Relaxed structures: amorphous Ga69Zn19In12 oxide

A learned potential made each cell by melting and quenching, and DFT then relaxed it at 0 K.

A cell of the glass, with its volume free (Ga29In5O59Zn8), relaxed in r2SCAN+rVV10:
101
Lattice="10.5326 0 0 0 10.5326 0 0 0 10.5326" pbc="T T T"
Zn 2.437 8.935 0.044
O 4.537 9.172 0.011
Ga 9.938 0.307 0.249
O 3.475 2.139 0.271
O 0.301 2.048 0.511
Zn 7.93 5.881 0.588
O 9.522 6.992 0.763
O 8.91 4.152 0.913
Ga 2.494 5.817 0.869
O 4.32 6.21 1.051
O 1.511 7.344 1.118
Zn 2.007 1.353 1.315
Ga 8.224 8.64 1.265
Zn 4.771 2.636 1.543
O 6.673 2.892 1.472
O 1.643 4.344 1.58
O 6.678 9.622 1.669
O 2.755 10.117 1.666
Ga 10.462 3.419 1.817
Ga 4.801 9.798 1.862
O 9.426 10.272 2.018
In 7.527 0.967 2.119
Ga 10.531 7.022 2.392
O 7.064 5.754 2.505
O 5.121 0.958 2.619
Ga 7.812 3.995 2.597
Zn 4.81 5.538 2.808
O 9.124 2.603 2.933
O 8.726 7.961 3.011
O 4.156 8.453 3.045
O 1.481 2.307 3.061
O 4.139 3.624 3.103
O 10.218 5.276 3.102
Ga 2.347 9.069 3.157
Ga 2.341 4.132 3.33
O 0.632 8.503 3.445
O 2.795 6.067 3.551
Ga 9.502 9.629 3.863
Ga 7.535 6.889 4
O 7.824 0.336 4.138
O 7.136 3.496 4.265
O 2.579 10.416 4.423
In 4.388 1.549 4.455
Ga 1.371 1.326 4.633
O 5.446 6.032 4.61
Ga 4.805 7.844 4.684
O 6.552 8.295 4.755
O 10.282 0.592 5.024
In 8.627 2.108 5.019
Ga 10.287 5.038 4.954
O 1.673 4.285 5.073
Ga 6.139 4.527 5.345
O 8.474 5.986 5.326
Ga 2.235 6.407 5.319
O 4.923 10.396 5.619
O 4.88 3.181 5.736
O 0.437 6.64 5.695
O 9.009 8.989 5.678
O 2.676 1.924 5.795
O 3.314 8.014 5.751
O 9.729 3.576 5.939
In 6.952 9.998 5.902
Ga 3.207 9.871 6.27
Ga 3.02 3.64 6.426
O 7.201 1.609 6.643
Ga 9.301 7.108 6.683
O 3.071 5.517 6.762
Ga 10.168 9.972 6.821
O 1.448 10.074 6.951
O 6.69 4.435 7.144
Zn 8.845 4.378 7.445
Ga 5.736 2.726 7.475
O 7.468 7.193 7.653
O 9.66 0.745 8.03
O 4.069 3.408 8.046
O 9.77 8.451 7.975
O 9.819 5.857 8.14
O 3.64 10.501 8.081
O 6.952 9.944 8.165
Ga 6.475 5.826 8.385
Ga 3.112 6.297 8.399
Ga 1.906 0.479 8.494
Ga 7.886 1.149 8.478
O 1.647 2.346 8.475
O 8.625 3.026 8.758
O 4.879 6.736 8.762
Ga 7.952 8.538 8.863
O 2.1 7.693 9.009
Zn 5.219 0.014 9.128
O 6.146 1.856 9.094
Zn 10.402 2.478 9.057
Ga 2.954 3.246 9.479
In 0.117 7.247 9.513
O 2.48 5.044 9.668
O 6.772 4.84 9.907
O 1.104 10.293 10.002
O 9.014 9.263 10.22
Ga 7.597 3.156 10.337
O 7.034 7.605 10.431
O 8.241 1.239 10.524
Ga 5.194 7.419 10.482

A cell of the glass, with its volume free (Ga29In5O59Zn8), relaxed in r2SCAN+rVV10:
101
Lattice="10.7418 0 0 0 10.7418 0 0 0 10.7418" pbc="T T T"
O 8.473 1.369 0.04
O 8.809 7.015 0.128
Ga 2.597 6.011 0.238
O 6.404 3.87 0.412
O 9.558 4.596 0.424
O 3.659 4.376 0.529
O 5.996 7.644 0.492
Ga 2.904 2.718 0.568
Ga 10.426 6.184 0.951
Ga 4.454 8.49 1.089
O 1.271 10.361 1.125
O 1.059 2.609 1.213
O 2.837 7.623 1.21
Ga 7.663 7.83 1.344
O 8.14 9.676 1.349
O 1.441 5.542 1.721
O 3.302 1.674 2.075
Ga 1.451 1.021 2.231
O 6.397 1.579 2.226
Ga 7.938 0.559 2.312
Zn 6.347 3.557 2.326
O 10.593 7.401 2.361
O 4.792 9.421 2.615
Zn 4.823 0.612 2.691
O 9.513 1.419 2.686
Zn 1.41 3.911 2.673
Ga 1.697 7.263 2.874
O 7.649 7.228 3.068
O 8.015 4.121 3.207
O 3.359 6.845 3.743
Ga 9.247 2.871 3.752
O 5.583 4.81 3.765
O 10.73 3.887 3.912
O 1.316 1.226 4.013
Zn 9.643 6.911 3.97
O 7.54 10.485 3.988
Ga 7.38 8.637 4.255
O 1.681 8.758 4.269
In 3.924 8.794 4.417
O 2.593 4.009 4.464
Ga 3.993 5.329 4.498
Ga 7.273 5.089 4.597
O 4.201 0.214 4.789
O 0.826 6.376 4.781
Zn 0.679 10.308 4.799
In 2.848 1.888 5.244
O 5.821 8.338 5.172
O 8.923 8.306 5.214
Ga 0.932 4.619 5.29
Ga 8.306 0.562 5.49
O 8.586 2.399 5.465
O 8.926 5.72 5.469
O 4.962 2.512 5.812
O 9.933 10.726 5.903
Ga 5.385 0.76 6.12
Ga 1.387 7.594 6.052
O 4.34 5.589 6.346
O 6.94 4.533 6.359
O 1.753 0.117 6.506
O 3.127 8.267 6.496
O 6.959 0.076 6.686
Ga 5.271 4.049 6.833
Ga 9.094 7.234 6.779
O 0.25 3.925 6.85
Zn 6.41 8.839 6.903
In 8.829 3.934 6.986
O 2.759 2.635 7.181
O 0.03 8.168 7.233
O 1.901 6.214 7.394
Ga 2.928 9.842 7.454
O 4.448 0.112 7.729
Ga 3.763 6.782 7.732
In 10.724 10.515 7.749
O 7.727 7.806 7.802
Ga 1.214 2.753 8.054
O 9.537 5.762 8.243
O 5.049 8.172 8.249
Ga 0.642 5.485 8.528
Zn 4.077 2.074 8.585
O 5.025 3.738 8.593
O 10.656 1.639 8.688
O 8.334 3.471 9.036
O 1.848 9.563 8.95
Ga 6.546 7.654 9.301
O 6.674 5.813 9.384
Zn 0.329 8.228 9.368
Ga 5.39 10.404 9.363
O 1.101 3.954 9.466
O 3.824 6.19 9.538
O 6.975 9.561 9.545
O 9.893 9.684 9.45
O 5.726 1.425 9.617
Ga 8.411 5.332 9.821
O 2.709 1.548 9.889
Ga 7.088 2.501 10.111
Ga 5.166 4.856 10.068
O 0.857 6.588 10.133
Ga 8.474 10.275 10.357
In 10.196 2.718 10.49
Ga 2.384 10.516 10.465
O 4.129 9.867 10.593

A cell of the glass, with its volume free (Ga29In5O59Zn8), relaxed in r2SCAN+rVV10:
101
Lattice="10.653 0 0 0 10.653 0 0 0 10.653" pbc="T T T"
O 7.524 8.766 0.048
Zn 5.575 8.246 0.111
O 8.202 3.83 0.155
O 2.955 3.891 0.489
O 0.072 4.167 0.661
Ga 5.506 0.453 0.842
Zn 8.286 2.022 0.846
Zn 4.754 3.283 0.782
O 1.173 1.551 0.96
O 9.796 6.461 1.222
Zn 3.019 7.541 1.305
O 10.249 9.199 1.262
Ga 1.497 3.366 1.422
Ga 6.06 5.973 1.468
Ga 2.538 0.488 1.611
Ga 9.041 4.749 1.615
Ga 8.299 9.435 1.587
O 4.182 1.425 1.851
O 2.732 9.399 1.914
O 4.977 7.371 2.037
O 8.768 0.589 2.145
O 5.51 4.346 2.128
O 6.41 10.084 2.077
O 7.584 5.773 2.543
O 1.711 6.662 2.546
Zn 10.628 0.06 2.613
Ga 10.586 7.483 2.594
O 8.506 3.284 2.76
O 1.454 3.747 3.235
O 8.569 8.439 3.163
O 1.712 0.811 3.37
Ga 6.864 4.017 3.397
O 0.449 8.981 3.667
Ga 4.623 1.466 3.808
Ga 6.052 9.408 3.795
O 6.23 2.279 3.855
Ga 1.918 5.488 3.932
Zn 4.565 6.824 3.907
In 8.045 1.285 4.03
O 9.967 6.309 4.017
Ga 7.969 6.767 4.102
O 4.472 10.329 4.143
O 3.722 5.176 4.326
In 2.4 9.579 4.259
Ga 1.746 2.352 4.394
O 6.193 7.69 4.545
O 9.877 0.38 4.729
Ga 9.56 9.158 4.838
O 3.487 2.262 5.003
O 7.199 5.016 4.985
O 3.249 7.862 4.976
O 7.32 10.135 4.961
O 8.589 7.653 5.685
O 8.469 2.417 5.81
O 1.369 5.602 5.773
O 0.756 2.591 5.919
Ga 10.357 6.66 5.857
Zn 3.528 5.112 6.198
O 0.152 8.486 6.22
Ga 9.974 1.475 6.251
Ga 8.132 4.155 6.303
O 2.184 10.556 6.321
In 6.929 8.568 6.564
O 9.705 5.071 6.702
Ga 3.654 8.072 6.73
In 3.132 1.624 7.056
Ga 0.78 4.197 7.08
O 4.969 9.279 7.081
O 2.719 3.743 7.262
O 4.07 6.392 7.524
Ga 1.016 9.595 7.473
O 10.178 0.292 7.609
O 5.134 1.523 7.858
O 2.219 8.187 7.858
O 7.276 10.218 7.962
O 7.436 3.764 8.061
O 6.965 7.189 8.109
O 10.412 3.184 8.419
Ga 5.499 10.439 8.409
Ga 6.044 2.799 8.871
Zn 5.517 6.036 8.869
Ga 8.825 10.303 8.86
O 1.63 5.255 9.02
Ga 2.655 6.872 9.048
O 2.487 1.969 9.062
O 9.568 8.601 9.074
Ga 2.917 3.803 9.225
Ga 8.951 4.126 9.156
O 4.823 4.116 9.303
O 9.438 5.908 9.308
O 1.232 10.146 9.351
In 0.505 1.482 9.526
Ga 8.146 7.298 9.564
O 9.163 0.988 10.053
O 4.932 10.039 10.121
O 4.045 7.08 10.22
Ga 0.328 8.88 10.289
Ga 0.294 5.832 10.435
O 6.688 6.277 10.46
O 1.377 7.375 10.47
O 6.208 1.967 10.634

A cell of the glass, with its volume free (Ga29In5O59Zn8), relaxed in r2SCAN+rVV10:
101
Lattice="10.6715 0 0 0 10.6715 0 0 0 10.6715" pbc="T T T"
O 7.66 3.74 0.189
O 1.995 4.363 0.211
Ga 1.413 6.151 0.274
In 1.832 10.42 0.635
O 5.044 2.926 0.702
O 10.281 3.321 0.713
O 8.027 6.453 0.767
Ga 9.381 8.125 0.804
O 2.428 1.668 0.864
O 10.547 6.667 1.035
Ga 5.468 9.952 0.961
In 3.964 4.857 1.149
O 10.485 9.736 1.24
O 6.776 0.724 1.281
Ga 3.569 8.172 1.372
O 2.807 6.563 1.463
Ga 1.273 3.039 1.562
In 9.362 4.991 1.733
O 5.355 8.238 1.828
Ga 6.643 3.419 1.866
O 5.868 5.213 1.863
Ga 6.635 6.913 1.93
Ga 3.982 1.937 1.976
O 4.371 0.149 2.214
O 8.225 8.641 2.268
O 2.222 9.065 2.252
O 3.044 3.508 2.576
Zn 7.427 10.469 2.83
O 0.651 1.526 2.901
O 8.209 3.578 2.938
Ga 10.37 10.543 2.869
O 0.223 4.089 3.056
O 5.525 2.655 3.287
O 8.903 0.808 3.422
Ga 9.703 2.545 3.505
O 9.665 6.37 3.592
O 6.924 6.929 3.826
Ga 8.586 7.755 3.908
Ga 1.897 8.501 3.978
Ga 4.376 10.554 4.049
O 3.331 1.406 4.325
O 6.164 10.238 4.309
Ga 3.719 3.398 4.384
Ga 0.393 5.41 4.385
O 0.553 9.772 4.42
O 1.678 6.775 4.549
O 4.529 5.154 4.565
O 3.555 9.016 4.64
Zn 1.422 1.147 4.771
Zn 6.518 2.401 4.93
Ga 6.198 5.778 4.982
O 8.707 9.096 5.135
O 2.031 4.141 5.161
O 10.246 2.272 5.348
Zn 3.002 5.873 5.623
O 7.135 4.207 5.769
Ga 7.211 10.038 5.807
O 7.511 1.186 6.039
O 10.216 4.883 6.033
O 4.705 2.89 6.083
Ga 10.384 9.028 6.194
Ga 0.848 3.421 6.466
Zn 3.23 9.262 6.504
O 1.734 1.748 6.645
Ga 9.202 1.464 6.686
O 1.448 8.681 6.737
O 6.015 6.28 6.776
Ga 8.607 4.44 6.943
Ga 5.39 4.396 7
O 4.203 0.139 7.082
Ga 3.495 1.81 7.118
O 9.695 7.51 7.053
O 6.791 9.191 7.348
O 9.808 10.491 7.281
O 3.686 5.324 7.352
O 9.161 2.895 7.843
Zn 0.061 6.076 7.924
O 1.055 4.297 8.094
O 3.933 8.224 8.115
In 7.943 7.659 8.194
Ga 4.76 6.594 8.422
O 8.65 5.517 8.492
O 6.218 4.031 8.614
Zn 1.952 8.421 8.631
In 5.22 9.846 8.629
O 3.606 2.779 8.72
Ga 2.681 4.474 8.943
Ga 10.082 10.153 9.127
O 6.048 1.136 9.155
O 1.444 6.692 9.207
O 6.372 6.827 9.362
O 1.206 10.034 9.389
Ga 5.281 2.733 9.543
O 9.19 8.617 9.683
O 9.118 0.894 9.822
Zn 9.333 2.879 9.821
Ga 7.266 5.247 9.831
O 4.064 5.477 9.801
Ga 7.423 0.481 10.238
O 6.579 9.468 10.194
O 3.777 9.478 10.664

A cell of the glass, with its volume free (Ga29In5O59Zn8), relaxed in r2SCAN+rVV10:
101
Lattice="10.8268 0 0 0 10.8268 0 0 0 10.8268" pbc="T T T"
O 1.339 9.174 0.198
Zn 3.11 10.005 0.203
O 6.79 1.002 0.335
Ga 6.598 2.962 0.483
O 2.298 0.938 0.625
Ga 8.876 8.751 0.623
O 7.149 4.755 0.821
O 9.76 0.907 1.027
O 1.162 5.588 0.958
O 5.835 7.294 1.235
Zn 3.786 3.881 1.277
Ga 4.024 7.045 1.284
Ga 0.753 3.871 1.539
O 7.382 9.329 1.493
O 5.092 2.551 1.631
In 0.511 10.576 1.587
Zn 1.028 7.402 1.672
O 4.28 10.624 1.939
O 10.197 8.749 1.954
Zn 6.219 10.781 1.954
O 4.089 5.45 2.183
Ga 3.12 1.351 2.343
O 7.601 2.717 2.304
O 2.85 8.064 2.285
O 2.256 3.111 2.431
Ga 9.27 1.898 2.499
O 10.079 3.601 2.517
In 8.287 4.727 2.706
O 8.256 6.75 2.742
Ga 6.783 7.953 2.781
O 1.909 0.006 3.115
Ga 3.294 9.566 3.209
Ga 5.89 2.441 3.341
O 0.274 6.752 3.404
Ga 9.515 7.915 3.554
O 6.524 0.737 3.765
O 9.552 0.719 3.827
Ga 4.826 5.603 3.843
O 4.061 1.993 4.026
O 6.16 4.216 4.034
O 5.427 7.33 3.968
O 7.888 8.894 4.041
Zn 2.53 3.664 4.322
Ga 8.052 10.71 4.392
O 4.434 9.827 4.595
O 8.792 4.645 4.899
O 3.36 5.313 4.873
Ga 0.989 7.283 4.979
O 10.312 8.482 5.175
Ga 4.168 0.66 5.354
O 1 3.235 5.37
Zn 4.48 8.122 5.523
O 2.356 8.382 5.541
Ga 7.124 4.442 5.68
Ga 10.402 4.283 5.827
O 2.496 0.524 6.124
O 0.453 5.971 6.181
O 8.135 10.43 6.253
O 5.995 5.759 6.363
Ga 9.451 9.171 6.64
O 5.406 0.698 6.694
Zn 4.018 5.093 6.713
Zn 1.95 2.296 6.782
Ga 1.86 9.779 6.76
O 7.064 3.089 6.886
O 3.733 3.227 6.889
O 5.596 8.487 7.143
Ga 6.535 10.145 7.153
O 9.872 3.649 7.465
O 0.107 9.855 7.511
O 3.142 6.531 7.631
Ga 6.78 6.88 7.618
O 8.383 7.971 7.61
Ga 1.331 6.263 7.754
In 5.27 2.438 7.96
Ga 8.111 3.623 8.375
O 8.128 5.523 8.37
O 1.355 1.871 8.549
O 2.405 9.212 8.458
O 1.131 4.809 8.824
O 0.196 7.345 8.825
O 6.998 10.73 8.833
Ga 9.245 6.888 8.904
In 4.107 7.938 8.881
Ga 0.06 3.154 9.013
O 5.877 6.756 9.235
Ga 0.622 9.161 9.271
O 4.217 1.313 9.427
O 6.516 3.226 9.456
O 9.135 2.584 9.581
Ga 5.552 0.166 9.975
In 8.638 0.661 10.044
Ga 2.51 2.123 10.001
O 9.649 9.65 9.989
O 3.389 3.807 10.258
Ga 2.195 5.235 10.267
O 4.72 9.395 10.261
O 3.222 6.792 10.469
O 8.527 7.133 10.605
O 0.831 3.057 10.748
Ga 6.799 6.336 10.775

A cell of the glass, with its volume free (Ga29In5O59Zn8), relaxed in r2SCAN+rVV10:
101
Lattice="10.7983 0 0 0 10.7983 0 0 0 10.7983" pbc="T T T"
Zn 0.556 8.025 0.03
O 2.256 4.417 0.129
O 6.186 1.282 0.151
Ga 0.579 5.161 0.245
O 7.271 3.759 0.297
Zn 4.61 0.13 0.463
Ga 1.5 0.058 0.588
O 9.476 8.168 0.569
O 4.854 3.381 1.11
Zn 7.388 5.575 1.133
O 8.089 10.669 1.054
O 0.085 1.265 1.295
O 3.035 0.529 1.515
Ga 6.496 2.486 1.549
O 0.543 6.506 1.462
Ga 3.24 4.106 1.628
O 5.772 6.584 1.632
Ga 6.837 9.251 1.55
O 0.622 9.545 1.682
O 5.065 9.543 1.83
Ga 9.551 9.792 1.764
Zn 9.699 7.046 2.552
O 2.394 2.93 2.714
O 3.262 5.617 2.696
Zn 1.9 7.007 2.717
O 8.068 8.49 2.683
Ga 0.621 2.321 2.759
O 10.404 3.75 2.823
O 8.338 5.685 2.819
O 7.292 2.799 3.144
Ga 3.146 1.283 3.239
Ga 4.9 6.227 3.191
Ga 8.733 3.936 3.389
O 2.681 8.604 3.363
Ga 4.438 9.187 3.529
O 9.655 10.319 3.58
O 4.9 1.912 3.68
In 0.855 9.613 3.905
O 1.28 1.079 3.971
O 0.294 7.496 3.966
O 5.933 5.011 4.096
O 6.311 10.062 4.16
Ga 8.131 9.513 4.335
O 5.062 7.629 4.397
O 3.684 10.674 4.547
Ga 5.721 3.31 4.623
Ga 5.503 0.626 5.005
In 7.517 6.114 5.014
O 8.655 4.336 5.215
O 8.349 7.921 5.343
Zn 1.186 6.664 5.398
O 1.067 3.358 5.669
O 6.646 2.093 5.839
Ga 0.741 1.412 5.893
O 1.034 10.275 5.904
O 2.912 6.017 5.989
O 8.309 10.457 6.02
O 4.417 3.391 6.118
Ga 10.122 3.981 6.343
Ga 2.679 4.173 6.321
Ga 2.874 10.537 6.346
O 9.817 2.046 6.515
O 0.012 5.748 6.544
In 4.582 7.338 6.458
O 6.227 6.077 6.683
O 4.732 0.52 6.756
Ga 8.151 1.281 6.76
O 2.212 1.336 7.131
In 8.133 8.8 7.221
O 3.194 8.884 7.17
Ga 5.45 2.382 7.446
O 6.017 8.665 7.51
O 2.239 4.061 8.13
O 9.302 4.42 8.12
Ga 5.549 10.308 8.127
O 6.864 0.9 8.215
Ga 10.256 6.041 8.25
Zn 6.653 5.505 8.392
O 9.095 7.415 8.374
O 6.7 3.5 8.537
Ga 2.526 2.312 8.686
O 4.355 2.351 8.998
Ga 2.96 9.013 9.038
O 8.426 9.778 9.115
Zn 2.86 5.494 9.287
O 4.285 10.253 9.461
Ga 8.417 3.596 9.551
O 4.879 5.214 9.555
O 0.712 6.335 9.558
O 3.433 7.355 9.625
O 9.01 1.798 9.656
O 1.437 1.546 9.943
Ga 7.749 0.45 10.043
Ga 8.274 8.051 9.98
O 1.518 9.519 10.027
Ga 5.423 3.506 10.079
O 7.412 6.284 10.059
Ga 10.609 2.181 10.519
In 5.275 7.09 10.502
O 6.559 8.719 10.585
O 10.078 3.939 10.682
